Relaxed structures from a DFT study of the CsCl-type NiAl(110) / 12.1 F atoms per nm² / CsCl-type NiAl(110) junction

They can include metastable forms and reference structures, such as a clean host or a free molecule. Learned potentials proposed many of the starting structures, and made any amorphous part.

The stack (Al56F7Ni56), relaxed in r2SCAN under constraints:
119
Lattice="7.0148 0 0 2.3382 8.267 0 0 0 36" pbc="T T F"
Ni 3.507 0 6.5
Al 5.846 0.827 6.5
Ni 1.169 1.653 6.5
Al 3.507 2.48 6.5
Ni 5.846 3.307 6.5
Al 1.169 4.133 6.5
Ni 3.507 4.96 6.5
Al 5.846 5.787 6.5
Ni 8.184 6.614 6.5
Al 3.507 7.44 6.5
Ni 0 0 8.525
Al 2.338 0.827 8.525
Ni 4.676 1.653 8.525
Al 7.015 2.48 8.525
Ni 2.338 3.307 8.525
Al 4.676 4.133 8.525
Ni 7.015 4.96 8.525
Al 2.338 5.787 8.525
Ni 4.676 6.614 8.525
Al 7.015 7.44 8.525
Ni 1.171 1.659 10.519
Al 3.51 2.484 10.547
Ni 5.843 3.318 10.523
Al 1.173 4.142 10.546
Al 3.508 7.439 10.542
Ni 5.858 8.262 10.526
Al 5.852 0.828 10.557
Ni 3.503 4.96 10.567
Al 5.844 5.793 10.551
Ni 8.191 6.623 10.564
Al 2.377 0.799 12.516
Al 6.991 2.506 12.529
Ni 4.678 1.669 12.578
Ni 2.339 3.315 12.586
Al 4.67 4.14 12.583
Ni 7.014 4.972 12.57
Al 2.332 5.797 12.611
Ni 4.652 6.618 12.585
Al 7.026 7.444 12.578
Ni 2.376 8.258 12.593
Ni 1.184 1.616 14.363
Ni 5.838 8.217 14.549
Al 5.856 0.841 14.582
Al 3.492 2.442 14.61
Ni 5.824 3.321 14.578
Al 1.186 4.129 14.612
Ni 3.515 4.961 14.598
Al 5.824 5.788 14.561
Ni 8.152 6.649 14.64
Al 3.486 7.432 14.804
Ni 6.866 4.875 16.453
Al 1.413 1.706 16.596
F 3.294 2.524 16.551
Ni 2.288 5.948 16.742
Ni 4.69 6.213 16.655
Al 4.596 3.902 16.82
Al 7.007 7.144 16.767
F 6.804 1.076 17.107
F 4.493 0.481 17.525
F 1.164 3.205 17.512
F 2.073 0.797 17.965
F 5.206 2.73 18.03
Al 5.755 1.116 18.646
Al 1.408 4.54 18.704
Ni 6.132 5.826 18.7
Al 3.952 7.456 18.658
Ni 3.71 5.202 18.781
Ni 8.608 6.857 18.917
F 7.198 2.053 19.224
Al 4.983 4.278 20.639
Al 7.208 7.603 20.668
Ni 0.286 0.023 20.82
Al 2.643 0.985 20.837
Ni 2.645 3.483 20.807
Ni 7.317 5.12 20.797
Ni 4.912 6.784 20.794
Al 7.307 2.688 20.875
Al 2.63 5.896 20.852
Ni 4.897 1.782 20.989
Ni 3.787 0.111 22.844
Al 6.126 0.943 22.824
Ni 1.426 1.779 22.791
Ni 6.076 3.459 22.791
Al 1.448 4.276 22.823
Ni 3.811 5.095 22.815
Al 6.111 5.922 22.795
Ni 8.419 6.747 22.807
Al 3.775 7.572 22.83
Al 3.745 2.639 22.861
Al 2.599 0.967 24.842
Al 7.277 2.618 24.829
Ni 7.283 5.092 24.834
Al 2.608 5.926 24.835
Ni 4.952 6.753 24.836
Ni 0.262 0.132 24.854
Ni 4.944 1.782 24.857
Ni 2.597 3.454 24.866
Al 4.947 4.269 24.85
Al 7.284 7.571 24.853
Ni 3.777 0.142 26.865
Al 6.115 0.969 26.865
Ni 1.439 1.795 26.865
Al 3.777 2.622 26.865
Ni 6.115 3.449 26.865
Al 1.439 4.275 26.865
Ni 3.777 5.102 26.865
Al 6.115 5.929 26.865
Ni 8.454 6.756 26.865
Al 3.777 7.582 26.865
Ni 0.27 0.142 28.89
Al 2.608 0.969 28.89
Ni 4.946 1.795 28.89
Al 7.285 2.622 28.89
Ni 2.608 3.449 28.89
Al 4.946 4.275 28.89
Ni 7.285 5.102 28.89
Al 2.608 5.929 28.89
Ni 4.946 6.756 28.89
Al 7.285 7.582 28.89

The stack (Al55F7Ni55), relaxed in r2SCAN under constraints:
117
Lattice="7.0148 0 0 2.3382 8.267 0 0 0 36" pbc="T T F"
Ni 3.507 0 6.5
Al 5.846 0.827 6.5
Ni 1.169 1.653 6.5
Al 3.507 2.48 6.5
Ni 5.846 3.307 6.5
Al 1.169 4.133 6.5
Ni 3.507 4.96 6.5
Al 5.846 5.787 6.5
Ni 8.184 6.614 6.5
Al 3.507 7.44 6.5
Ni 0 0 8.525
Al 2.338 0.827 8.525
Ni 4.676 1.653 8.525
Al 7.015 2.48 8.525
Ni 2.338 3.307 8.525
Al 4.676 4.133 8.525
Ni 7.015 4.96 8.525
Al 2.338 5.787 8.525
Ni 4.676 6.614 8.525
Al 7.015 7.44 8.525
Ni 1.171 1.661 10.537
Al 3.511 2.473 10.544
Al 8.162 4.142 10.546
Ni 3.488 4.951 10.537
Al 5.843 5.783 10.537
Ni 8.19 6.621 10.547
Ni 5.874 8.258 10.537
Al 5.862 0.821 10.558
Ni 5.837 3.298 10.554
Al 3.519 7.435 10.55
Al 2.383 0.796 12.505
Ni 2.307 3.321 12.536
Al 4.643 4.16 12.538
Ni 4.707 1.638 12.589
Al 7.007 2.486 12.57
Ni 6.982 4.972 12.579
Al 2.327 5.783 12.57
Ni 4.691 6.594 12.563
Al 7.032 7.409 12.578
Ni 2.377 8.244 12.606
Ni 1.258 1.615 14.392
Ni 5.732 3.381 14.413
Ni 3.453 4.889 14.547
Ni 5.922 8.252 14.459
Al 3.457 2.462 14.562
Ni 8.188 6.628 14.571
Al 5.916 0.841 14.675
Al 8.106 4.161 14.679
Ni 5.82 5.802 14.72
Al 3.604 7.339 14.676
F 6.273 1.025 16.466
Al 4.672 4.776 16.646
Ni 2.309 5.759 16.596
Al 6.89 6.782 16.702
Al 0.924 1.635 16.776
F 7.528 3.439 16.938
F 4.858 2.919 17.286
F 3.835 8.256 17.294
F 4.136 0.271 17.371
F 2.515 2.15 17.518
Al 4.045 1.76 18.363
Al 8.024 4.314 18.432
F 7.237 1.78 18.532
Ni 5.794 5.676 18.647
Al 3.52 7.07 18.56
Ni 3.346 4.839 18.703
Ni 8.237 6.503 18.718
Al 6.942 2.188 20.317
Al 4.702 3.921 20.421
Ni 2.323 3.111 20.515
Al 6.899 7.247 20.473
Al 2.299 0.582 20.599
Ni 4.569 1.457 20.604
Ni 7.021 4.677 20.583
Ni 4.574 6.41 20.639
Ni 2.29 7.972 20.615
Al 2.273 5.553 20.669
Ni 1.07 1.447 22.463
Ni 5.793 3.065 22.484
Al 5.786 0.592 22.555
Al 3.44 2.261 22.578
Al 1.131 3.883 22.567
Ni 3.5 4.718 22.578
Al 5.808 5.545 22.563
Ni 8.106 6.377 22.6
Al 3.448 7.221 22.618
Ni 5.812 8.03 22.569
Al 2.272 0.601 24.57
Ni 4.622 1.413 24.601
Al 6.962 2.242 24.561
Ni 2.293 3.073 24.597
Al 4.645 3.886 24.582
Ni 6.974 4.721 24.593
Al 2.295 5.546 24.593
Ni 4.632 6.378 24.601
Al 6.956 7.205 24.602
Ni 2.27 8.026 24.613
Al 5.797 0.587 26.609
Ni 1.12 1.414 26.609
Al 3.459 2.241 26.609
Ni 5.797 3.067 26.609
Al 1.12 3.894 26.609
Ni 3.459 4.721 26.609
Al 5.797 5.547 26.609
Ni 8.135 6.374 26.609
Al 3.459 7.201 26.609
Ni 5.797 8.027 26.609
Al 2.29 0.587 28.634
Ni 4.628 1.414 28.634
Al 6.966 2.241 28.634
Ni 2.29 3.067 28.634
Al 4.628 3.894 28.634
Ni 6.966 4.721 28.634
Al 2.29 5.547 28.634
Ni 4.628 6.374 28.634
Al 6.966 7.201 28.634
Ni 2.29 8.027 28.634

The stack (Al55F7Ni55), relaxed in r2SCAN under constraints:
117
Lattice="7.0148 0 0 2.3382 8.267 0 0 0 36" pbc="T T F"
Ni 3.507 0 6.5
Al 5.846 0.827 6.5
Ni 1.169 1.653 6.5
Al 3.507 2.48 6.5
Ni 5.846 3.307 6.5
Al 1.169 4.133 6.5
Ni 3.507 4.96 6.5
Al 5.846 5.787 6.5
Ni 8.184 6.614 6.5
Al 3.507 7.44 6.5
Ni 0 0 8.525
Al 2.338 0.827 8.525
Ni 4.676 1.653 8.525
Al 7.015 2.48 8.525
Ni 2.338 3.307 8.525
Al 4.676 4.133 8.525
Ni 7.015 4.96 8.525
Al 2.338 5.787 8.525
Ni 4.676 6.614 8.525
Al 7.015 7.44 8.525
Al 5.848 0.813 10.542
Al 3.487 2.485 10.542
Ni 5.844 3.297 10.536
Ni 3.507 4.969 10.525
Ni 8.186 6.6 10.543
Al 3.507 7.437 10.543
Ni 5.844 8.26 10.543
Ni 1.159 1.643 10.556
Al 1.168 4.127 10.558
Al 5.854 5.777 10.553
Ni 4.647 1.64 12.511
Al 4.657 4.133 12.52
Al 2.335 0.806 12.571
Al 7.01 2.475 12.575
Ni 2.316 3.327 12.612
Ni 7.044 4.945 12.618
Al 2.346 5.783 12.584
Ni 4.668 6.592 12.57
Al 7.01 7.435 12.554
Ni 2.353 8.245 12.576
Ni 5.764 3.328 14.442
Al 5.831 0.868 14.548
Ni 1.175 1.641 14.471
Ni 8.183 6.686 14.54
Al 3.5 2.432 14.564
Ni 3.564 4.921 14.563
Al 5.887 5.77 14.587
Ni 5.846 8.221 14.558
Al 3.512 7.437 14.679
Al 1.195 4.17 14.79
Ni 4.853 6.583 16.542
F 7.981 3.92 16.59
Ni 2.478 6.194 16.571
Al 4.418 4.305 16.736
Al 7.175 7.216 16.721
F 0.521 1.096 16.893
F 4.808 0.731 17.268
F 3.313 2.908 17.398
F 5.607 3.128 17.485
Al 3.374 8.122 17.95
Al 8.131 4.578 18.25
Al 4.508 2.014 18.417
F 2.473 0.846 18.562
Ni 3.761 5.767 18.584
Ni 6.124 6.071 18.592
Ni 8.53 6.755 18.742
F 7.823 2.888 18.757
Al 4.969 4.373 20.346
Al 7.195 7.666 20.449
Al 2.576 0.972 20.452
Al 7.221 2.619 20.46
Ni 0.191 0.111 20.565
Ni 4.884 1.883 20.648
Ni 7.283 5.198 20.602
Ni 2.724 3.466 20.689
Al 2.598 5.907 20.652
Ni 4.898 6.791 20.661
Ni 1.405 1.812 22.443
Ni 3.738 0.173 22.521
Ni 6.078 3.493 22.482
Al 6.084 0.992 22.562
Al 3.754 2.646 22.632
Al 1.414 4.286 22.556
Ni 3.788 5.109 22.611
Al 6.088 5.959 22.578
Ni 8.397 6.791 22.586
Al 3.726 7.614 22.572
Al 7.256 2.64 24.549
Ni 0.222 0.161 24.589
Al 2.562 0.997 24.568
Ni 4.917 1.801 24.615
Ni 2.579 3.485 24.606
Al 4.937 4.286 24.597
Ni 7.264 5.119 24.583
Al 2.574 5.952 24.591
Ni 4.903 6.779 24.585
Al 7.235 7.607 24.591
Ni 3.745 0.164 26.608
Al 6.083 0.991 26.608
Ni 1.406 1.818 26.608
Al 3.745 2.644 26.608
Ni 6.083 3.471 26.608
Al 1.406 4.298 26.608
Ni 3.745 5.124 26.608
Al 6.083 5.951 26.608
Ni 8.421 6.778 26.608
Al 3.745 7.605 26.608
Ni 0.237 0.164 28.633
Al 2.576 0.991 28.633
Ni 4.914 1.818 28.633
Al 7.252 2.644 28.633
Ni 2.576 3.471 28.633
Al 4.914 4.298 28.633
Ni 7.252 5.124 28.633
Al 2.576 5.951 28.633
Ni 4.914 6.778 28.633
Al 7.252 7.605 28.633

The stack (Al55F7Ni55), relaxed in r2SCAN under constraints:
117
Lattice="7.0148 0 0 2.3382 8.267 0 0 0 36" pbc="T T F"
Ni 3.507 0 6.5
Al 5.846 0.827 6.5
Ni 1.169 1.653 6.5
Al 3.507 2.48 6.5
Ni 5.846 3.307 6.5
Al 1.169 4.133 6.5
Ni 3.507 4.96 6.5
Al 5.846 5.787 6.5
Ni 8.184 6.614 6.5
Al 3.507 7.44 6.5
Ni 0 0 8.525
Al 2.338 0.827 8.525
Ni 4.676 1.653 8.525
Al 7.015 2.48 8.525
Ni 2.338 3.307 8.525
Al 4.676 4.133 8.525
Ni 7.015 4.96 8.525
Al 2.338 5.787 8.525
Ni 4.676 6.614 8.525
Al 7.015 7.44 8.525
Ni 3.509 0.003 10.549
Al 5.85 0.821 10.547
Ni 1.183 1.64 10.505
Al 3.52 2.474 10.55
Ni 5.846 3.325 10.523
Al 8.184 4.142 10.528
Ni 3.502 4.954 10.547
Al 5.839 5.796 10.561
Ni 8.178 6.616 10.563
Al 3.503 7.438 10.561
Al 7.034 2.472 12.488
Ni 2.334 3.32 12.524
Al 2.331 0.825 12.574
Ni 4.704 1.628 12.578
Al 4.673 4.151 12.562
Ni 7.05 4.964 12.572
Al 2.36 5.784 12.593
Ni 4.654 6.641 12.614
Al 6.997 7.443 12.597
Ni 9.337 8.263 12.617
Ni 5.933 3.261 14.382
Ni 1.107 1.738 14.491
Al 3.489 2.486 14.496
Al 1.244 4.154 14.639
Al 5.857 5.758 14.56
Ni 8.159 6.591 14.568
Ni 3.433 0.008 14.656
Al 5.816 0.802 14.704
Ni 3.583 4.946 14.688
Al 3.439 7.46 14.683
Ni 4.745 6.652 16.524
F 5.815 1.032 16.604
Ni 2.424 5.989 16.695
Al 7.157 6.907 16.729
F 5.812 3.618 16.772
Al 2.921 0.755 16.909
Al 7.017 2.306 16.922
Al 4.141 4.241 16.955
F 3.528 2.458 17.182
F 1.279 1.185 17.445
F 1.145 3.606 17.443
F 6.498 2.245 18.681
F 4.545 4.102 18.707
Al 3.492 6.864 18.709
Ni 5.789 7.478 18.653
Ni 8.178 6.818 18.827
Al 1.52 4.608 18.856
Al 6.939 2.416 20.439
Al 2.325 0.804 20.459
Al 4.472 4.229 20.512
Ni 7.002 4.968 20.738
Ni 2.381 5.754 20.727
Al 7.004 7.459 20.729
Ni 2.35 8.19 20.731
Ni 4.549 1.671 20.795
Ni 2.188 3.261 20.764
Ni 4.686 6.646 20.807
Ni 5.793 3.304 22.497
Al 5.796 0.824 22.649
Ni 1.104 1.62 22.599
Al 3.442 2.467 22.684
Al 8.143 4.143 22.674
Ni 3.481 4.934 22.732
Al 5.816 5.763 22.705
Ni 8.148 6.598 22.736
Al 3.447 7.404 22.685
Ni 5.773 8.254 22.712
Al 6.956 2.473 24.645
Al 2.271 0.82 24.69
Ni 4.618 1.625 24.684
Ni 2.286 3.293 24.695
Al 4.651 4.099 24.679
Ni 6.987 4.947 24.708
Al 2.302 5.771 24.719
Ni 4.633 6.595 24.703
Al 6.967 7.429 24.704
Ni 9.295 8.263 24.678
Al 5.801 0.815 26.711
Ni 1.125 1.642 26.711
Al 3.463 2.469 26.711
Ni 5.801 3.296 26.711
Al 8.139 4.122 26.711
Ni 3.463 4.949 26.711
Al 5.801 5.776 26.711
Ni 8.139 6.602 26.711
Al 3.463 7.429 26.711
Ni 5.801 8.256 26.711
Al 2.294 0.815 28.736
Ni 4.632 1.642 28.736
Al 6.97 2.469 28.736
Ni 2.294 3.296 28.736
Al 4.632 4.122 28.736
Ni 6.97 4.949 28.736
Al 2.294 5.776 28.736
Ni 4.632 6.602 28.736
Al 6.97 7.429 28.736
Ni 9.309 8.256 28.736

The stack (Al56F7Ni56), relaxed in r2SCAN under constraints:
119
Lattice="7.0148 0 0 2.3382 8.267 0 0 0 36" pbc="T T F"
Ni 3.507 0 6.5
Al 5.846 0.827 6.5
Ni 1.169 1.653 6.5
Al 3.507 2.48 6.5
Ni 5.846 3.307 6.5
Al 1.169 4.133 6.5
Ni 3.507 4.96 6.5
Al 5.846 5.787 6.5
Ni 8.184 6.614 6.5
Al 3.507 7.44 6.5
Ni 0 0 8.525
Al 2.338 0.827 8.525
Ni 4.676 1.653 8.525
Al 7.015 2.48 8.525
Ni 2.338 3.307 8.525
Al 4.676 4.133 8.525
Ni 7.015 4.96 8.525
Al 2.338 5.787 8.525
Ni 4.676 6.614 8.525
Al 7.015 7.44 8.525
Al 5.841 0.824 10.549
Ni 1.178 1.632 10.519
Al 3.502 2.481 10.548
Ni 5.833 3.327 10.499
Al 1.174 4.135 10.546
Ni 3.507 4.958 10.541
Ni 3.508 0 10.561
Al 5.843 5.796 10.558
Ni 8.187 6.617 10.558
Al 3.514 7.431 10.553
Al 6.997 2.488 12.45
Al 2.35 0.798 12.602
Ni 4.638 1.672 12.575
Ni 2.347 3.295 12.595
Al 4.656 4.148 12.573
Ni 7.018 4.968 12.577
Al 2.358 5.798 12.576
Ni 4.672 6.607 12.626
Al 7.012 7.43 12.578
Ni 2.365 8.256 12.578
Ni 1.061 1.732 14.399
Ni 5.896 3.256 14.432
Al 5.803 0.803 14.5
Al 1.233 4.215 14.557
Ni 3.554 5.027 14.607
Ni 8.208 6.645 14.589
Ni 5.855 8.146 14.609
Al 3.452 2.41 14.707
Al 5.885 5.711 14.669
Al 3.505 7.513 14.805
Al 7.029 2.507 16.418
F 3.42 2.628 16.553
Ni 2.421 6.16 16.707
Ni 4.829 6.54 16.7
Al 7.179 7.212 16.725
Al 4.248 4.239 16.83
F 1.143 3.701 17.111
F 0.308 1.09 17.418
F 5.684 3.19 17.386
F 4.791 0.708 17.459
Al 3.306 7.854 18.355
F 2.255 0.798 18.812
Al 1.601 4.254 18.826
Ni 3.695 5.511 18.777
Al 5.967 6.224 18.966
Ni 8.312 6.617 18.969
F 7.426 2.867 19.125
Al 5.26 0.635 19.173
Ni 3.767 3.051 19.166
Al 2.524 0.898 20.679
Al 4.782 4.32 20.813
Ni 7.007 0.062 20.867
Al 7.063 2.585 20.861
Ni 7.161 5.136 20.932
Al 2.423 5.886 20.937
Ni 6.956 7.547 20.92
Ni 4.645 6.738 20.968
Ni 4.737 1.835 21.063
Ni 2.473 3.392 21.089
Ni 1.251 1.734 22.778
Ni 3.542 0.142 22.905
Al 5.902 0.916 22.908
Ni 5.913 3.458 22.856
Al 1.24 4.246 22.939
Ni 3.601 5.083 22.937
Al 5.925 5.95 22.875
Ni 8.243 6.738 22.921
Al 3.546 7.577 22.919
Al 3.578 2.608 23.018
Ni 0.049 0.129 24.939
Al 2.388 0.96 24.922
Al 7.091 2.599 24.896
Al 4.76 4.261 24.94
Ni 7.076 5.083 24.92
Al 2.399 5.921 24.938
Ni 4.739 6.742 24.922
Al 7.066 7.567 24.936
Ni 4.754 1.767 24.975
Ni 2.41 3.461 24.985
Ni 3.571 0.128 26.957
Al 5.909 0.955 26.957
Ni 1.232 1.781 26.957
Al 3.571 2.608 26.957
Ni 5.909 3.435 26.957
Al 1.232 4.261 26.957
Ni 3.571 5.088 26.957
Al 5.909 5.915 26.957
Ni 8.247 6.742 26.957
Al 3.571 7.568 26.957
Ni 0.063 0.128 28.982
Al 2.401 0.955 28.982
Ni 4.74 1.781 28.982
Al 7.078 2.608 28.982
Ni 2.401 3.435 28.982
Al 4.74 4.261 28.982
Ni 7.078 5.088 28.982
Al 2.401 5.915 28.982
Ni 4.74 6.742 28.982
Al 7.078 7.568 28.982

The stack (Al54F7Ni54), relaxed in r2SCAN under constraints:
115
Lattice="7.0148 0 0 2.3382 8.267 0 0 0 36" pbc="T T F"
Ni 3.507 0 6.5
Al 5.846 0.827 6.5
Ni 1.169 1.653 6.5
Al 3.507 2.48 6.5
Ni 5.846 3.307 6.5
Al 1.169 4.133 6.5
Ni 3.507 4.96 6.5
Al 5.846 5.787 6.5
Ni 8.184 6.614 6.5
Al 3.507 7.44 6.5
Ni 0 0 8.525
Al 2.338 0.827 8.525
Ni 4.676 1.653 8.525
Al 7.015 2.48 8.525
Ni 2.338 3.307 8.525
Al 4.676 4.133 8.525
Ni 7.015 4.96 8.525
Al 2.338 5.787 8.525
Ni 4.676 6.614 8.525
Al 7.015 7.44 8.525
Ni 1.178 1.636 10.524
Ni 5.854 3.322 10.518
Al 1.188 4.126 10.538
Ni 3.515 4.952 10.54
Al 5.849 5.786 10.543
Ni 8.181 6.62 10.544
Al 3.493 7.443 10.546
Al 5.829 0.834 10.562
Al 3.518 2.467 10.576
Ni 5.824 8.266 10.559
Al 7.015 2.472 12.497
Ni 7.058 4.941 12.548
Al 7.001 7.436 12.547
Ni 6.99 0.006 12.597
Al 2.321 0.824 12.616
Ni 2.353 3.302 12.607
Al 4.675 4.118 12.551
Al 2.358 5.785 12.551
Ni 4.653 6.62 12.551
Ni 4.658 1.627 12.699
Ni 5.906 3.274 14.4
Ni 1.045 1.759 14.511
Al 5.868 5.725 14.499
Ni 8.171 6.613 14.486
Ni 3.573 5.002 14.554
Ni 5.862 8.149 14.558
Al 5.834 0.79 14.75
Al 3.416 2.414 14.724
Al 1.236 4.179 14.662
Al 3.482 7.528 14.659
Ni 4.768 6.542 16.429
F 3.593 2.622 16.533
Ni 2.411 6.029 16.505
Al 7.141 6.961 16.636
F 5.789 0.938 16.661
F 5.944 3.504 16.741
Al 4.305 4.269 16.838
Al 7.179 2.13 17.004
F 1.258 3.478 17.622
F 1.133 0.761 17.704
Al 8.162 5.167 18.44
Al 3.406 7.245 18.396
F 4.239 3.881 18.578
Ni 5.887 6.335 18.551
F 6.445 2.235 18.697
Al 4.427 4.534 20.281
Al 7.006 7.64 20.312
Al 6.87 2.696 20.381
Ni 2.247 6.051 20.376
Al 2.239 1.122 20.463
Ni 6.874 5.172 20.515
Ni 4.584 6.966 20.52
Ni 7.011 0.16 20.624
Ni 4.493 1.878 20.641
Ni 2.086 3.612 20.619
Ni 5.651 3.564 22.354
Ni 3.396 0.206 22.482
Al 5.716 1.048 22.46
Ni 1.006 1.889 22.477
Al 3.336 2.731 22.481
Al 8.01 4.4 22.504
Ni 3.348 5.198 22.475
Al 5.706 6.027 22.474
Ni 8.055 6.84 22.488
Al 3.39 7.64 22.519
Ni 6.873 0.237 24.488
Al 2.193 1.049 24.488
Ni 4.52 1.875 24.467
Al 6.841 2.72 24.472
Ni 2.167 3.524 24.488
Al 4.521 4.354 24.47
Ni 6.857 5.193 24.509
Al 2.19 6.012 24.505
Ni 4.533 6.823 24.516
Al 6.878 7.666 24.492
Ni 3.358 0.229 26.509
Al 5.697 1.056 26.509
Ni 1.02 1.883 26.509
Al 3.358 2.71 26.509
Ni 5.697 3.536 26.509
Al 8.035 4.363 26.509
Ni 3.358 5.19 26.509
Al 5.697 6.016 26.509
Ni 8.035 6.843 26.509
Al 3.358 7.67 26.509
Ni 6.866 0.229 28.534
Al 2.189 1.056 28.534
Ni 4.528 1.883 28.534
Al 6.866 2.71 28.534
Ni 2.189 3.536 28.534
Al 4.528 4.363 28.534
Ni 6.866 5.19 28.534
Al 2.189 6.016 28.534
Ni 4.528 6.843 28.534
Al 6.866 7.67 28.534

One of the parted halves (Al26F3Ni26), relaxed in r2SCAN with the first 20 atoms held:
55
Lattice="7.0148 0 0 2.3382 8.267 0 0 0 36" pbc="T T F"
Ni 3.507 0 6.5
Al 5.846 0.827 6.5
Ni 1.169 1.653 6.5
Al 3.507 2.48 6.5
Ni 5.846 3.307 6.5
Al 1.169 4.133 6.5
Ni 3.507 4.96 6.5
Al 5.846 5.787 6.5
Ni 8.184 6.614 6.5
Al 3.507 7.44 6.5
Ni 0 0 8.525
Al 2.338 0.827 8.525
Ni 4.676 1.653 8.525
Al 7.015 2.48 8.525
Ni 2.338 3.307 8.525
Al 4.676 4.133 8.525
Ni 7.015 4.96 8.525
Al 2.338 5.787 8.525
Ni 4.676 6.614 8.525
Al 7.015 7.44 8.525
Al 5.849 0.822 10.536
Ni 1.171 1.655 10.548
Al 3.504 2.483 10.53
Ni 5.851 3.299 10.527
Ni 5.84 8.266 10.537
Al 8.176 4.143 10.563
Ni 3.492 4.973 10.55
Al 5.849 5.785 10.552
Ni 8.196 6.606 10.552
Al 3.51 7.436 10.562
Ni 4.677 1.655 12.529
Al 7.032 2.488 12.548
Al 4.707 4.111 12.504
Al 6.992 7.461 12.53
Al 2.331 0.823 12.559
Ni 2.348 3.314 12.55
Ni 7.012 5 12.636
Al 2.33 5.793 12.634
Ni 4.685 6.589 12.6
Ni 9.34 8.255 12.572
Ni 5.877 3.317 14.447
Ni 1.178 1.654 14.469
Ni 3.644 4.827 14.452
Ni 7.994 6.786 14.55
Ni 5.829 8.261 14.476
Al 5.847 0.898 14.641
Al 3.519 2.451 14.679
Al 1.224 4.155 14.674
Al 3.465 7.413 14.66
Al 5.782 5.746 14.916
Ni 2.405 5.752 16.138
F 5.923 5.995 16.782
Al 7.232 7.206 16.808
F 4.446 0.287 17.652
F 8.454 6.384 17.725

One of the parted halves (Al29F4Ni29), relaxed in r2SCAN with the first 20 atoms held:
62
Lattice="7.0148 0 0 2.3382 8.267 0 0 0 36" pbc="T T F"
Ni 3.725 0.449 26.678
Al 6.064 1.275 26.678
Ni 1.387 2.102 26.678
Al 3.725 2.929 26.678
Ni 6.064 3.755 26.678
Al 1.387 4.582 26.678
Ni 3.725 5.409 26.678
Al 6.064 6.235 26.678
Ni 8.402 7.062 26.678
Al 3.725 7.889 26.678
Ni 0.218 0.449 28.703
Al 2.556 1.275 28.703
Ni 4.895 2.102 28.703
Al 7.233 2.929 28.703
Ni 2.556 3.755 28.703
Al 4.895 4.582 28.703
Ni 7.233 5.409 28.703
Al 2.556 6.235 28.703
Ni 4.895 7.062 28.703
Al 7.233 7.889 28.703
F 4.674 1.736 17.435
F 0.278 0.899 17.513
F 2.373 3.097 17.464
F 5.065 7.891 17.529
Al 3.939 3.12 18.429
Al 3.5 7.819 18.437
Al 1.505 4.424 18.481
Al 5.787 0.908 18.61
Al 6.022 6.656 18.644
Ni 6.077 4.26 18.777
Ni 8.42 6.748 18.84
Ni 3.733 5.467 18.872
Ni 4.95 2.199 20.524
Al 7.278 2.908 20.467
Ni 7.136 7.945 20.517
Ni 0.228 0.409 20.602
Al 2.655 1.233 20.583
Ni 2.618 3.695 20.619
Al 4.906 4.636 20.727
Ni 7.282 5.408 20.691
Ni 4.79 7.114 20.683
Al 2.548 6.217 20.764
Ni 3.713 0.43 22.647
Al 6.028 1.256 22.558
Ni 1.379 2.102 22.56
Al 3.741 2.908 22.643
Ni 6.105 3.73 22.607
Al 1.406 4.558 22.648
Al 6.072 6.268 22.614
Ni 8.355 7.085 22.635
Ni 3.742 5.406 22.705
Al 3.702 7.907 22.681
Al 2.547 1.28 24.641
Al 7.246 2.919 24.642
Ni 0.194 0.46 24.659
Ni 4.9 2.089 24.65
Ni 2.576 3.77 24.675
Al 4.916 4.565 24.662
Ni 7.23 5.404 24.654
Al 2.537 6.248 24.663
Ni 4.883 7.046 24.682
Al 7.218 7.89 24.667

One of the parted halves (Al26F2Ni26), relaxed in r2SCAN with the first 20 atoms held:
54
Lattice="7.0148 0 0 2.3382 8.267 0 0 0 36" pbc="T T F"
Ni 3.507 0 6.5
Al 5.846 0.827 6.5
Ni 1.169 1.653 6.5
Al 3.507 2.48 6.5
Ni 5.846 3.307 6.5
Al 1.169 4.133 6.5
Ni 3.507 4.96 6.5
Al 5.846 5.787 6.5
Ni 8.184 6.614 6.5
Al 3.507 7.44 6.5
Ni 0 0 8.525
Al 2.338 0.827 8.525
Ni 4.676 1.653 8.525
Al 7.015 2.48 8.525
Ni 2.338 3.307 8.525
Al 4.676 4.133 8.525
Ni 7.015 4.96 8.525
Al 2.338 5.787 8.525
Ni 4.676 6.614 8.525
Al 7.015 7.44 8.525
Ni 3.494 0.004 10.536
Al 5.847 0.824 10.543
Ni 1.173 1.657 10.544
Al 3.508 2.485 10.537
Ni 5.856 3.304 10.53
Ni 3.5 4.972 10.547
Al 5.848 5.786 10.546
Al 1.173 4.136 10.553
Ni 8.192 6.604 10.556
Al 3.5 7.442 10.552
Ni 4.669 1.654 12.544
Al 4.701 4.12 12.522
Al 6.983 7.46 12.528
Al 2.331 0.822 12.578
Al 7.033 2.483 12.555
Ni 2.352 3.311 12.561
Ni 7.042 4.982 12.587
Al 2.34 5.785 12.644
Ni 4.657 6.614 12.564
Ni 9.34 8.246 12.58
Ni 1.185 1.648 14.488
Ni 5.876 3.321 14.461
Ni 3.628 4.834 14.512
Ni 7.996 6.778 14.548
Ni 5.842 8.24 14.539
Al 5.868 0.914 14.606
Al 5.801 5.756 14.63
Al 3.52 2.445 14.684
Al 1.21 4.148 14.682
Al 3.476 7.394 14.695
Ni 2.312 5.76 16.164
Al 7.089 7.427 16.652
F 8.126 6.414 17.611
F 3.975 0.096 17.769
